Relaxed structures from a DFT study of Cr on Hf's site in free-standing monolayer 1T-HfS2

They can include metastable forms and reference structures, such as a clean host or a free molecule. Learned potentials proposed many of the starting structures, and made any amorphous part.

A slab (CrHf35S72, charge +1, net moment 3 μB), relaxed in r2SCAN+rVV10:
108
Lattice="21.7999 0 0 -10.8999 18.8793 0 0 0 19" pbc="T T F"
S 7.26 4.191 8.05
S 1.741 1.004 8.089
S 5.428 1.036 8.061
S 9.076 1.039 8.061
S 12.721 1.039 8.061
S 16.37 1.036 8.061
S 20.057 1.004 8.091
S -0.001 4.188 8.064
S 3.612 4.181 8.06
S 10.899 4.19 8.05
S 14.538 4.191 8.05
S 18.185 4.182 8.061
S -1.81 7.336 8.073
S 1.808 7.336 8.072
S 5.439 7.34 8.06
S 9.079 7.342 8.05
S 12.719 7.342 8.05
S 16.359 7.34 8.061
S -3.63 10.49 8.071
S -0.001 10.486 8.076
S 3.628 10.49 8.07
S 7.262 10.496 8.061
S 10.899 10.494 8.051
S 14.536 10.496 8.061
S -5.451 13.643 8.074
S -1.819 13.634 8.077
S 1.816 13.634 8.077
S 5.449 13.643 8.073
S 9.083 13.657 8.062
S 12.715 13.656 8.062
S -7.272 16.783 8.065
S -3.643 16.775 8.073
S -0.001 16.775 8.071
S 3.64 16.776 8.073
S 7.271 16.783 8.065
S 10.899 16.866 8.09
Hf 3.551 -0.001 9.505
Hf 7.236 -0.002 9.5
Hf 10.899 -0.001 9.499
Hf 14.561 -0.001 9.501
Hf 18.246 -0.001 9.505
Hf -1.777 3.075 9.504
Hf 1.775 3.075 9.504
Hf 5.425 3.131 9.479
Hf 9.075 3.14 9.486
Hf 12.723 3.14 9.486
Hf 16.373 3.131 9.479
Hf -3.62 6.266 9.501
Hf -0.001 6.264 9.522
Hf 3.618 6.266 9.5
Hf 7.257 6.288 9.485
Hf 10.899 6.292 9.483
Hf 14.54 6.288 9.486
Hf -5.451 9.438 9.5
Hf -1.818 9.429 9.513
Hf 1.816 9.429 9.512
Hf 5.449 9.438 9.499
Hf 9.082 9.447 9.486
Hf 12.716 9.447 9.486
Hf -7.282 12.61 9.502
Hf -3.642 12.589 9.513
Hf -0.001 12.585 9.514
Hf 3.64 12.589 9.513
Hf 7.28 12.61 9.501
Hf 10.899 12.612 9.48
Hf -5.475 15.745 9.524
Hf -1.825 15.736 9.513
Hf 1.823 15.736 9.513
Hf 5.472 15.745 9.523
Hf -9.124 15.801 9.504
Hf 9.122 15.801 9.504
Cr 10.898 18.876 9.505
S -0.001 2.013 10.919
S 3.63 2.095 10.941
S 7.259 2.101 10.928
S 10.899 2.102 10.928
S 14.539 2.101 10.928
S 18.168 2.095 10.941
S -1.817 5.222 10.942
S 1.816 5.222 10.942
S 5.45 5.235 10.927
S 9.082 5.243 10.922
S 12.716 5.243 10.922
S 16.348 5.235 10.928
S -3.638 8.381 10.939
S -0.001 8.384 10.949
S 3.636 8.381 10.938
S 7.27 8.386 10.928
S 10.899 8.39 10.922
S 14.528 8.387 10.928
S -5.46 11.536 10.939
S -1.82 11.534 10.948
S 1.818 11.534 10.948
S 5.458 11.536 10.939
S 9.09 11.539 10.928
S 12.708 11.539 10.929
S -7.286 14.693 10.943
S -0.001 14.686 10.948
S 3.637 14.685 10.95
S 7.283 14.693 10.943
S 10.899 14.686 10.942
S -5.469 17.84 10.943
S -1.823 17.837 10.939
S 1.821 17.837 10.939
S 5.467 17.839 10.943
S -9.157 17.87 10.92
S 9.155 17.871 10.92
S -3.639 14.685 10.95

A slab (CrHf35S72, charge +2, net moment 2 μB), relaxed in HSE06:
108
Lattice="21.8967 0 0 -10.9484 18.9631 0 0 0 19" pbc="T T F"
S 3.679 4.189 7.875
S 1.765 0.817 7.995
S 5.509 1.022 7.999
S -0.132 4.24 7.958
S 7.303 4.187 8.042
S -1.886 7.399 8.009
S 1.833 7.389 7.956
S 5.475 7.352 8.015
S -3.678 10.546 8.03
S 0.006 10.558 7.998
S 3.671 10.551 8.022
S -5.484 13.683 8.044
S -1.808 13.712 8.03
S -7.3 16.773 8.022
S -3.623 16.847 8.039
S 9.158 1.043 8.079
S 12.836 1.054 8.139
S 10.961 4.2 8.107
S 18.134 4.263 8.06
S 9.125 7.354 8.073
S 12.762 7.363 8.11
S 16.362 7.397 8.068
S 7.308 10.528 8.062
S 10.945 10.518 8.087
S 14.566 10.536 8.065
S 1.859 13.723 8.054
S 5.514 13.736 8.091
S 9.134 13.706 8.119
S 12.756 13.671 8.057
S 10.953 16.801 8.092
S 0.042 16.869 8.08
S 3.722 16.889 8.139
S 14.602 4.202 8.155
S 7.376 16.984 8.248
S 16.58 1.019 8.28
S 20.504 1.107 8.643
Hf 1.863 3.131 9.116
Hf 5.482 3.123 9.435
Hf 3.643 6.313 9.411
Hf 0.025 6.378 9.35
Hf -1.812 9.523 9.42
Hf 1.833 9.501 9.422
Hf -7.283 18.931 9.364
Hf 9.121 3.145 9.511
Hf -2.013 3.486 9.496
Hf 7.283 6.298 9.476
Hf 10.925 6.312 9.538
Hf -3.732 6.465 9.493
Hf -5.499 9.525 9.495
Hf 5.476 9.469 9.464
Hf 9.109 9.454 9.508
Hf 12.749 9.47 9.541
Hf -7.283 12.614 9.496
Hf 3.664 12.636 9.484
Hf 7.313 12.619 9.516
Hf 10.932 12.603 9.533
Hf -3.627 12.657 9.451
Hf 0.02 12.659 9.455
Hf -9.064 15.7 9.502
Hf -5.433 15.797 9.463
Hf -1.794 15.802 9.486
Hf 1.852 15.805 9.519
Cr 11.185 18.549 9.501
Hf -3.637 18.94 9.481
Hf 0.01 18.955 9.531
Hf 14.608 0.001 9.585
Hf 12.752 3.163 9.572
Hf 16.361 3.167 9.643
Hf 14.556 6.331 9.571
Hf 5.502 15.776 9.565
Hf 9.143 15.772 9.642
Hf 7.305 18.912 9.887
S -0.265 1.758 10.36
S 1.776 5.118 10.718
S 3.502 2.107 10.754
S 0.007 8.419 10.838
S 7.245 2.093 10.906
S 5.411 5.223 10.858
S 9.083 5.252 10.939
S -1.812 5.392 10.932
S 3.617 8.375 10.856
S 7.267 8.398 10.914
S -3.639 8.491 10.922
S -5.459 11.615 10.927
S -1.81 11.593 10.881
S 1.829 11.571 10.887
S 5.464 11.553 10.917
S 12.79 11.588 10.95
S -7.267 14.749 10.941
S -3.633 14.743 10.906
S 0.016 14.737 10.921
S -9.08 17.876 10.911
S -5.487 17.904 10.88
S -1.823 17.897 10.933
S 10.924 2.097 10.972
S 14.581 2.108 11.038
S 18.291 2.235 11.039
S 12.751 5.274 10.994
S 16.433 5.335 10.981
S 10.927 8.421 10.963
S 14.604 8.458 10.96
S 9.118 11.559 10.957
S 3.669 14.731 10.955
S 7.307 14.7 11.002
S 11.021 14.705 10.979
S 9.355 17.84 11.012
S 1.843 17.897 10.98
S 5.478 17.87 11.125

A slab (CrHf35S72, charge +2, net moment 2 μB), relaxed in HSE06:
108
Lattice="21.8967 0 0 -10.9484 18.9631 0 0 0 19" pbc="T T F"
S 1.755 1.013 7.966
S 5.525 1.081 7.966
S 3.698 4.244 7.966
S 7.366 4.253 8.019
S 18.118 4.295 7.995
S 12.779 13.544 7.995
S 7.315 16.867 8.024
S 9.126 1.051 8.064
S 12.771 1.069 8.08
S 16.423 1.082 8.074
S 20.188 1.074 8.117
S -0.02 4.153 8.094
S 10.975 4.234 8.093
S 14.592 4.238 8.129
S -1.85 7.365 8.127
S 1.807 7.36 8.079
S 5.473 7.378 8.063
S 9.154 7.388 8.092
S -3.669 10.524 8.141
S -0.012 10.528 8.099
S 3.637 10.527 8.076
S 7.311 10.526 8.079
S 10.966 10.519 8.128
S -5.495 13.679 8.126
S -1.837 13.689 8.098
S 1.811 13.688 8.079
S 5.472 13.695 8.053
S 9.148 13.683 8.073
S -3.67 16.85 8.078
S -7.363 16.871 8.093
S -0.013 16.851 8.077
S 3.647 16.856 8.054
S 11.024 16.948 8.118
S 12.787 7.383 8.154
S 16.406 7.382 8.155
S 14.596 10.518 8.154
Cr 10.889 18.929 9.239
Hf 3.708 0.109 9.312
Hf 1.947 3.156 9.312
Hf 19.834 3.3 9.275
Hf 12.776 15.527 9.276
Hf 5.542 3.2 9.408
Hf 7.328 0.002 9.501
Hf 9.139 3.166 9.496
Hf 12.744 3.159 9.539
Hf 0.011 6.309 9.519
Hf 3.664 6.346 9.5
Hf 7.311 6.332 9.495
Hf -1.808 9.491 9.539
Hf 1.823 9.479 9.516
Hf 5.473 9.492 9.498
Hf 9.107 9.458 9.538
Hf 0.004 12.645 9.534
Hf 3.642 12.64 9.502
Hf 7.282 12.649 9.477
Hf -3.633 12.652 9.538
Hf -5.478 15.818 9.516
Hf -1.828 15.803 9.516
Hf 1.818 15.798 9.503
Hf 5.468 15.8 9.473
Hf 9.109 15.816 9.481
Hf 3.648 18.946 9.479
Hf 7.303 18.946 9.482
Hf 0.009 18.958 9.499
Hf 16.329 3.144 9.568
Hf 10.948 6.321 9.563
Hf 14.576 6.321 9.611
Hf -3.685 6.398 9.598
Hf 12.761 9.464 9.61
Hf 16.419 9.48 9.591
Hf -7.25 12.573 9.597
Hf 10.886 12.57 9.567
S 3.727 2.152 10.807
S 9.233 17.973 10.764
S 7.29 2.121 10.896
S 10.936 2.095 10.949
S 18.319 2.138 10.873
S -1.83 5.165 10.906
S 1.832 5.159 10.875
S 5.481 5.253 10.896
S 9.105 5.257 10.948
S 3.65 8.409 10.939
S 7.283 8.424 10.948
S 1.832 11.582 10.949
S 5.477 11.596 10.927
S -7.39 14.796 10.905
S -0.003 14.759 10.949
S 3.666 14.759 10.921
S 7.316 14.772 10.911
S 11.011 14.797 10.872
S -1.842 17.919 10.939
S 1.832 17.909 10.928
S 5.502 17.913 10.911
S -5.565 17.97 10.874
S 0.501 1.475 10.983
S 14.589 2.074 10.973
S 12.755 5.248 11.005
S 16.428 5.248 10.999
S -3.633 8.435 11.023
S 0.009 8.393 10.959
S 10.922 8.423 11.004
S 14.599 8.429 11.034
S -5.461 11.601 11.023
S -1.821 11.592 10.974
S 9.09 11.598 10.971
S 12.759 11.603 10.998
S -3.676 14.775 10.958
S -9.422 18.662 10.983

A slab (CrHf35S72, charge +2, net moment 4 μB), relaxed in HSE06:
108
Lattice="21.8967 0 0 -10.9484 18.9631 0 0 0 19" pbc="T T F"
S 20.048 1.062 7.747
S 5.615 1.158 7.698
S 12.75 13.524 7.723
S 16.373 1.078 7.844
S 3.709 4.241 7.834
S 18.133 4.271 7.771
S -7.359 16.893 7.805
S -3.638 16.87 7.836
S 7.307 16.85 7.842
S 9.146 1.078 7.88
S 12.765 1.071 7.892
S 0.019 4.153 7.875
S 10.957 4.239 7.926
S 14.568 4.239 7.909
S 7.345 4.251 7.893
S -1.832 7.356 7.903
S 1.825 7.359 7.9
S 5.484 7.377 7.921
S 9.138 7.382 7.938
S 12.767 7.377 7.949
S 16.409 7.37 7.92
S -3.658 10.516 7.9
S 0.002 10.523 7.896
S 3.649 10.529 7.911
S 7.307 10.533 7.925
S 10.945 10.509 7.928
S 14.588 10.507 7.911
S -5.488 13.672 7.852
S -1.82 13.685 7.869
S 1.826 13.687 7.894
S 5.474 13.698 7.895
S 9.131 13.684 7.884
S 0.006 16.859 7.879
S 3.652 16.85 7.88
S 1.705 0.97 7.957
S 10.985 17.017 7.954
Hf 3.864 0.158 8.939
Hf 19.873 3.21 9.024
Hf 12.742 15.542 8.954
Hf 18.246 0.032 9.201
Cr 21.681 0.098 9.166
Hf 1.952 3.171 9.163
Hf -5.485 15.81 9.221
Hf 5.566 3.243 9.32
Hf 16.34 3.152 9.327
Hf -0.004 6.292 9.321
Hf 3.65 6.365 9.339
Hf -1.812 9.48 9.32
Hf 1.818 9.481 9.335
Hf 5.473 9.504 9.342
Hf 16.425 9.47 9.344
Hf -7.257 12.581 9.327
Hf -3.635 12.645 9.292
Hf 0.007 12.639 9.33
Hf 3.647 12.648 9.336
Hf 7.281 12.669 9.327
Hf -1.82 15.788 9.284
Hf 1.828 15.795 9.315
Hf 5.483 15.814 9.322
Hf 9.148 15.83 9.251
Hf 3.654 18.943 9.304
Hf -3.561 18.951 9.293
Hf 0.034 18.957 9.312
Hf 9.156 3.173 9.352
Hf 12.756 3.162 9.352
Hf 10.957 6.327 9.396
Hf 14.586 6.324 9.383
Hf -3.668 6.36 9.359
Hf 7.321 6.355 9.363
Hf 9.11 9.472 9.372
Hf 12.768 9.467 9.391
Hf 10.891 12.576 9.353
S 3.7 2.032 10.608
S 18.291 2.137 10.644
S -7.405 14.825 10.6
S 11.045 14.803 10.638
S -5.583 17.978 10.587
S 9.14 17.985 10.649
S 7.297 2.09 10.736
S -1.832 5.138 10.669
S 1.829 5.176 10.712
S -1.839 11.591 10.746
S -3.7 14.781 10.697
S -0.017 14.756 10.742
S 7.342 14.791 10.734
S -1.84 17.9 10.738
S 5.509 17.942 10.709
S 10.95 2.09 10.778
S 14.601 2.091 10.767
S 16.432 5.247 10.769
S 5.47 5.26 10.772
S 9.118 5.262 10.801
S 12.775 5.256 10.811
S -3.64 8.422 10.781
S -0.005 8.388 10.755
S 3.641 8.419 10.778
S 7.288 8.437 10.802
S 10.942 8.437 10.819
S 14.611 8.435 10.805
S -5.471 11.609 10.762
S 1.819 11.583 10.765
S 5.477 11.604 10.772
S 9.114 11.611 10.792
S 12.78 11.619 10.763
S 3.658 14.762 10.753
S 1.826 17.906 10.75
S 0.095 1.967 10.877
S 0.78 0.127 11.302

A slab (CrHf35S72, charge +2, net moment 2 μB), relaxed in HSE06:
108
Lattice="21.8967 0 0 -10.9484 18.9631 0 0 0 19" pbc="T T F"
S 3.673 4.188 7.883
S 1.775 0.828 7.998
S 5.5 1.008 8.014
S 7.297 4.181 8.039
S -0.132 4.252 7.967
S 5.47 7.349 8.017
S -1.885 7.405 8.022
S 1.83 7.391 7.969
S -3.673 10.546 8.043
S 0.006 10.558 8.015
S 3.668 10.55 8.029
S -1.806 13.707 8.046
S -7.283 16.768 8.029
S 9.155 1.035 8.08
S 12.832 1.049 8.135
S 10.955 4.195 8.099
S 14.597 4.202 8.146
S 18.128 4.274 8.06
S 9.121 7.348 8.065
S 12.76 7.358 8.101
S 16.363 7.398 8.07
S 7.304 10.524 8.058
S 10.945 10.508 8.075
S 14.573 10.527 8.065
S 12.774 13.647 8.057
S -5.473 13.678 8.054
S 1.859 13.72 8.064
S 5.512 13.734 8.09
S 9.135 13.694 8.102
S -3.623 16.836 8.053
S 10.978 16.763 8.08
S 0.042 16.862 8.087
S 3.719 16.884 8.139
S 7.367 16.986 8.233
S 16.572 1.021 8.269
S 20.494 1.132 8.635
Hf 1.857 3.124 9.129
Hf 5.474 3.112 9.434
Hf 3.642 6.309 9.419
Hf 0.024 6.376 9.368
Hf -1.812 9.521 9.439
Hf 1.836 9.5 9.437
Hf -7.31 18.913 9.396
Hf 9.116 3.139 9.506
Hf -2.02 3.495 9.501
Hf 7.28 6.293 9.472
Hf 10.922 6.309 9.529
Hf -3.736 6.468 9.503
Hf -5.502 9.527 9.502
Hf 5.479 9.469 9.465
Hf 9.11 9.455 9.499
Hf 12.751 9.467 9.53
Hf -7.288 12.621 9.502
Hf 3.67 12.636 9.492
Hf 7.322 12.626 9.512
Hf 10.943 12.605 9.515
Hf -3.628 12.653 9.472
Hf 0.022 12.658 9.471
Hf -9.077 15.72 9.501
Hf -5.441 15.787 9.486
Hf -1.796 15.8 9.499
Hf 1.857 15.804 9.526
Cr 11.172 18.571 9.502
Hf -3.649 18.934 9.486
Hf 0.007 18.952 9.532
Hf 14.61 -0.001 9.581
Hf 12.75 3.159 9.563
Hf 16.361 3.166 9.634
Hf 14.555 6.328 9.564
Hf 5.514 15.777 9.565
Hf 9.17 15.786 9.603
Hf 7.312 18.916 9.873
S -0.281 1.781 10.366
S 1.777 5.121 10.732
S 3.501 2.112 10.767
S 7.246 2.093 10.908
S 5.414 5.22 10.859
S 9.083 5.249 10.934
S -1.818 5.398 10.944
S 0.01 8.422 10.856
S 3.623 8.374 10.864
S 7.27 8.394 10.911
S -3.642 8.491 10.934
S -5.456 11.605 10.937
S -1.804 11.592 10.9
S 1.837 11.573 10.9
S 5.473 11.551 10.918
S 9.125 11.554 10.947
S 12.785 11.578 10.948
S -7.26 14.724 10.945
S -3.625 14.738 10.925
S 0.023 14.738 10.933
S -9.058 17.837 10.921
S -5.48 17.898 10.898
S -1.819 17.899 10.94
S 10.924 2.098 10.969
S 14.578 2.109 11.032
S 18.278 2.239 11.036
S 12.747 5.272 10.986
S 16.424 5.333 10.982
S 10.926 8.417 10.954
S 14.597 8.453 10.96
S 3.677 14.733 10.959
S 7.323 14.702 10.985
S 11.014 14.691 10.972
S 9.341 17.838 11.003
S 1.847 17.899 10.981
S 5.483 17.874 11.117

A slab (CrHf35S72, charge +2, net moment 2 μB), relaxed in HSE06:
108
Lattice="21.8967 0 0 -10.9484 18.9631 0 0 0 19" pbc="T T F"
S 5.612 1.157 7.665
S 18.123 4.274 7.745
S 12.745 13.533 7.737
S 20.09 1.034 7.806
S 9.142 1.077 7.846
S 16.381 1.072 7.833
S 3.709 4.25 7.797
S 7.308 16.844 7.842
S -7.371 16.888 7.808
S -3.648 16.864 7.817
S 12.762 1.073 7.861
S 0.017 4.145 7.869
S 10.958 4.245 7.894
S 14.569 4.242 7.887
S 7.348 4.259 7.855
S -1.836 7.356 7.89
S 1.82 7.36 7.881
S 5.481 7.383 7.895
S 9.139 7.39 7.914
S 12.768 7.385 7.934
S 16.407 7.374 7.909
S -3.664 10.517 7.892
S -0.005 10.522 7.88
S 3.643 10.53 7.892
S 7.306 10.538 7.91
S 10.945 10.518 7.925
S 14.584 10.513 7.909
S -5.497 13.672 7.851
S -1.829 13.682 7.854
S 1.82 13.683 7.874
S 5.472 13.697 7.881
S 9.13 13.699 7.897
S 3.649 16.845 7.856
S -0.001 16.855 7.852
S 1.689 0.977 7.975
S 10.988 17.033 8.01
Hf 3.865 0.162 8.917
Hf 19.852 3.217 8.995
Hf 12.738 15.543 8.982
Hf 1.978 3.192 9.135
Hf 18.25 0.013 9.22
Hf -5.489 15.812 9.217
Cr 21.714 0.09 9.273
Hf 16.331 3.145 9.308
Hf 5.578 3.246 9.282
Hf 9.159 3.175 9.314
Hf 12.753 3.162 9.322
Hf -0.007 6.292 9.304
Hf -3.675 6.364 9.346
Hf 3.655 6.379 9.316
Hf 7.323 6.361 9.334
Hf -1.815 9.481 9.308
Hf 1.813 9.484 9.316
Hf 5.473 9.513 9.321
Hf 16.42 9.472 9.338
Hf -7.262 12.582 9.333
Hf -3.64 12.647 9.285
Hf 0.002 12.64 9.313
Hf 3.643 12.65 9.319
Hf 7.28 12.676 9.317
Hf -1.824 15.788 9.263
Hf 1.824 15.795 9.292
Hf 5.478 15.814 9.308
Hf 9.139 15.849 9.294
Hf 3.653 18.941 9.273
Hf -3.56 18.952 9.261
Hf 0.033 18.956 9.278
Hf 10.956 6.33 9.372
Hf 14.582 6.324 9.367
Hf 9.108 9.476 9.358
Hf 12.764 9.47 9.385
Hf 10.883 12.582 9.359
S 3.716 2.047 10.582
S 18.288 2.15 10.632
S -7.397 14.826 10.613
S -5.581 17.99 10.568
S 7.299 2.095 10.7
S 10.945 2.091 10.744
S 14.592 2.088 10.743
S -1.834 5.131 10.651
S 1.835 5.179 10.691
S 5.473 5.259 10.739
S -0.006 8.386 10.739
S -1.839 11.591 10.734
S 1.813 11.583 10.747
S -3.698 14.785 10.686
S -0.022 14.758 10.721
S 3.646 14.762 10.735
S 7.317 14.783 10.741
S 11.04 14.793 10.662
S -1.843 17.906 10.71
S 1.818 17.909 10.721
S 5.483 17.937 10.702
S 9.097 17.974 10.681
S 16.428 5.245 10.751
S 9.115 5.26 10.769
S 12.769 5.252 10.787
S -3.641 8.419 10.771
S 3.638 8.42 10.759
S 7.282 8.434 10.78
S 10.936 8.432 10.805
S 14.608 8.431 10.795
S -5.47 11.608 10.76
S 5.468 11.601 10.757
S 9.103 11.606 10.788
S 12.777 11.614 10.766
S 0.14 1.935 10.954
S 0.929 0.152 11.335

A slab (CrHf35S72, net moment 4 μB), relaxed in HSE06:
108
Lattice="21.8967 0 0 -10.9484 18.9631 0 0 0 19" pbc="T T F"
S 10.952 10.538 8.043
S 9.126 13.719 8.045
S 1.754 1.018 8.104
S 5.456 1.047 8.069
S 9.117 1.049 8.065
S 12.778 1.05 8.061
S 16.444 1.05 8.065
S 20.146 1.019 8.104
S 0.001 4.214 8.087
S 3.63 4.204 8.077
S 7.293 4.211 8.061
S 10.948 4.211 8.058
S 14.605 4.214 8.062
S 18.268 4.207 8.079
S -1.815 7.368 8.093
S 1.814 7.366 8.088
S 5.463 7.369 8.067
S 9.121 7.372 8.053
S 12.779 7.374 8.057
S 16.436 7.373 8.077
S -3.643 10.535 8.078
S -0.001 10.53 8.079
S 3.642 10.533 8.065
S 7.294 10.54 8.05
S 14.606 10.542 8.064
S -5.471 13.706 8.072
S -1.826 13.696 8.072
S 1.823 13.696 8.063
S 5.473 13.706 8.056
S 12.778 13.72 8.054
S -7.299 16.862 8.067
S -3.658 16.855 8.073
S -0.002 16.855 8.063
S 3.657 16.856 8.062
S 7.303 16.865 8.057
S 10.952 16.947 8.092
Cr 0.001 0 9.505
Hf 3.568 -0.001 9.507
Hf 7.27 0 9.502
Hf 10.949 0 9.494
Hf 14.627 0 9.492
Hf 18.329 0.001 9.503
Hf -1.784 3.091 9.52
Hf 1.783 3.09 9.521
Hf 5.45 3.146 9.489
Hf 16.446 3.148 9.488
Hf 9.116 3.156 9.491
Hf 12.78 3.155 9.489
Hf -3.635 6.296 9.518
Hf 0 6.294 9.545
Hf 3.635 6.295 9.511
Hf 7.29 6.317 9.489
Hf 10.948 6.321 9.486
Hf 14.606 6.318 9.495
Hf -5.474 9.481 9.506
Hf -1.825 9.472 9.52
Hf 1.825 9.472 9.513
Hf 5.474 9.481 9.491
Hf 9.123 9.49 9.474
Hf 12.774 9.491 9.482
Hf -3.657 12.646 9.508
Hf 0 12.642 9.503
Hf 3.658 12.646 9.492
Hf -7.313 12.667 9.493
Hf 7.314 12.667 9.476
Hf 10.948 12.67 9.46
Hf -5.497 15.816 9.52
Hf -1.832 15.807 9.504
Hf 1.832 15.808 9.494
Hf 5.497 15.816 9.505
Hf -9.164 15.872 9.497
Hf 9.163 15.874 9.489
S -0.001 2.019 10.922
S 3.65 2.101 10.947
S 7.294 2.108 10.929
S 10.948 2.108 10.925
S 14.601 2.106 10.925
S 18.245 2.1 10.945
S 5.477 5.26 10.932
S 9.123 5.267 10.922
S 12.77 5.265 10.923
S 16.417 5.258 10.936
S -3.655 8.424 10.945
S 3.656 8.425 10.935
S 7.304 8.429 10.918
S 10.945 8.431 10.913
S 14.589 8.427 10.928
S -5.484 11.592 10.933
S -1.826 11.592 10.941
S 1.83 11.592 10.933
S 5.484 11.592 10.916
S 9.129 11.593 10.905
S 12.762 11.593 10.913
S 3.652 14.749 10.926
S 10.945 14.747 10.923
S -7.317 14.756 10.933
S -3.651 14.751 10.94
S 0.002 14.752 10.93
S 7.314 14.755 10.919
S -9.197 17.946 10.91
S -5.491 17.916 10.939
S -1.828 17.914 10.93
S 1.829 17.912 10.924
S 5.488 17.913 10.93
S 9.193 17.944 10.907
S -1.827 5.247 10.957
S 1.827 5.248 10.955
S 0.002 8.429 10.955

A slab (CrHf35S72, net moment 2 μB), relaxed in HSE06:
108
Lattice="21.8967 0 0 -10.9484 18.9631 0 0 0 19" pbc="T T F"
S 7.297 4.213 8.047
S 10.95 4.211 8.049
S 14.604 4.212 8.049
S 9.122 7.378 8.048
S 12.778 7.378 8.048
S 10.95 10.541 8.049
S 1.756 1.014 8.093
S 5.459 1.043 8.06
S 9.12 1.044 8.063
S 12.78 1.045 8.064
S 16.443 1.043 8.064
S 20.146 1.014 8.095
S 0.003 4.216 8.068
S 3.632 4.206 8.06
S 18.267 4.207 8.062
S -1.813 7.374 8.08
S 1.818 7.374 8.081
S 5.464 7.376 8.063
S 16.436 7.377 8.063
S -3.64 10.541 8.079
S 0.003 10.537 8.087
S 3.646 10.541 8.08
S 7.295 10.546 8.064
S 14.606 10.546 8.063
S -5.469 13.707 8.08
S -1.822 13.697 8.088
S 1.827 13.697 8.088
S 5.474 13.707 8.082
S 9.125 13.719 8.064
S 12.777 13.717 8.062
S -7.296 16.857 8.068
S -3.653 16.851 8.081
S 0.002 16.85 8.08
S 3.659 16.851 8.083
S 7.302 16.858 8.071
S 10.951 16.939 8.095
Cr 0.003 0.002 9.501
Hf 3.57 0 9.5
Hf 7.272 0.001 9.501
Hf 10.95 0.001 9.501
Hf 14.628 0.001 9.502
Hf 18.329 0.001 9.504
Hf -1.783 3.091 9.499
Hf 1.785 3.092 9.5
Hf 5.452 3.148 9.472
Hf 16.448 3.149 9.475
Hf 9.117 3.157 9.48
Hf 12.782 3.157 9.481
Hf -3.634 6.297 9.5
Hf 0 6.295 9.528
Hf 3.636 6.297 9.5
Hf 7.292 6.318 9.48
Hf 10.95 6.322 9.475
Hf 14.607 6.319 9.48
Hf -5.473 9.482 9.499
Hf -1.824 9.474 9.519
Hf 1.826 9.473 9.519
Hf 5.475 9.483 9.5
Hf 9.125 9.491 9.481
Hf 12.775 9.492 9.48
Hf -3.656 12.647 9.519
Hf 0.001 12.643 9.523
Hf 3.659 12.647 9.52
Hf -7.312 12.668 9.5
Hf 7.315 12.668 9.501
Hf 10.95 12.67 9.475
Hf -5.497 15.816 9.528
Hf -1.832 15.808 9.52
Hf 1.833 15.808 9.52
Hf 5.499 15.817 9.53
Hf -9.163 15.873 9.499
Hf 9.165 15.874 9.503
S -0.001 2.023 10.906
S 3.649 2.107 10.931
S 7.292 2.115 10.919
S 10.948 2.115 10.921
S 14.604 2.115 10.921
S 18.248 2.108 10.934
S -1.827 5.247 10.939
S 1.826 5.246 10.938
S 5.477 5.258 10.919
S 9.123 5.268 10.911
S 12.773 5.268 10.912
S 16.42 5.259 10.92
S -3.656 8.42 10.936
S 3.656 8.419 10.937
S 7.305 8.424 10.92
S 10.949 8.427 10.912
S 14.591 8.424 10.92
S -5.485 11.588 10.936
S 5.486 11.588 10.938
S 9.133 11.59 10.921
S 12.765 11.59 10.92
S 10.95 14.749 10.934
S -7.318 14.758 10.939
S 7.319 14.759 10.941
S -5.492 17.922 10.939
S -1.829 17.92 10.937
S 1.83 17.92 10.938
S 5.492 17.922 10.942
S -9.197 17.951 10.906
S 9.197 17.952 10.911
S 0 8.424 10.951
S -1.828 11.587 10.951
S 1.829 11.587 10.951
S -3.653 14.751 10.952
S 0.001 14.753 10.952
S 3.654 14.752 10.953
